Relaxed crystal structures

Th3Bi2As (C2/m), relaxed in r2SCAN+rVV10:
{"group": "C2/m", "cell": {"a": 7.689, "b": 13.316, "c": 7.785, "beta": 109.24}, "sites": [["Th", "4i", 0.2161, 0, 0.7176], ["Th", "8j", 0.246, 0.177, 0.2726], ["Bi", "2a", 0, 0, 0], ["Bi", "2d", 0, 0.5, 0.5], ["Bi", "4g", 0, 0.3426, 0], ["As", "4h", 0, 0.1696, 0.5]]}

Th3Bi2As (P-3m1), relaxed in r2SCAN+rVV10:
{"group": "P-3m1", "cell": {"a": 4.426, "c": 11.076}, "sites": [["As", "1a", 0, 0, 0], ["Th", "2d", "1/3", "2/3", 0.141], ["Bi", "2d", "1/3", "2/3", 0.6763], ["Th", "1b", 0, 0, 0.5]]}
